Relaxed crystal structures

CaMn2SnO6 (R3), relaxed in r2SCAN+U:
{"group": "R3", "cell": {"a": 5.279, "c": 14.462}, "sites": [["Ca", "3a", 0, 0, 0], ["Mn", "3a", 0, 0, 0.213], ["Mn", "3a", 0, 0, 0.7265], ["Sn", "3a", 0, 0, 0.5197], ["O", "9b", 0.0372, 0.365, 0.7952], ["O", "9b", 0.0766, 0.7392, 0.2825]]}

CaMn2SnO6 (P21), relaxed in r2SCAN+U:
{"group": "P2_1", "cell": {"a": 5.297, "b": 5.439, "c": 7.616, "beta": 90.18}, "sites": [["Ca", "2a", 0.7337, 0.05, 0.0003], ["Mn", "2a", 0.7569, 0.9507, 0.5012], ["Mn", "2a", 0.2548, -0.0034, 0.748], ["Sn", "2a", 0.2478, -0.0049, 0.2564], ["O", "2a", 0.8438, 0.4686, 0.0084], ["O", "2a", 0.6341, 0.5497, 0.4892], ["O", "2a", 0.4409, 0.2828, 0.8023], ["O", "2a", 0.4584, 0.3007, 0.2016], ["O", "2a", 0.0732, 0.6951, 0.6886], ["O", "2a", 0.0501, 0.6769, 0.3081]]}

BaMn(AsO4)2 (C2/m), relaxed in r2SCAN+U:
{"group": "C2/m", "cell": {"a": 8.114, "b": 5.345, "c": 7.764, "beta": 94.96}, "sites": [["Ba", "2a", 0, 0, 0], ["Mn", "2c", 0, 0, 0.5], ["As", "4i", 0.3717, 0, 0.6922], ["O", "4i", 0.2302, 0, 0.521], ["O", "4i", 0.3149, 0, 0.8927], ["O", "8j", 0.0029, 0.244, 0.3214]]}

NdMnO4 (I41/amd), relaxed in r2SCAN+U:
{"group": "I4_1/amd", "origin": 2, "cell": {"a": 7.326, "c": 6.381}, "sites": [["Nd", "4a", 0, 0.75, 0.125], ["Mn", "4b", 0, 0.25, 0.375], ["O", "16h", 0, 0.0727, 0.2057]]}
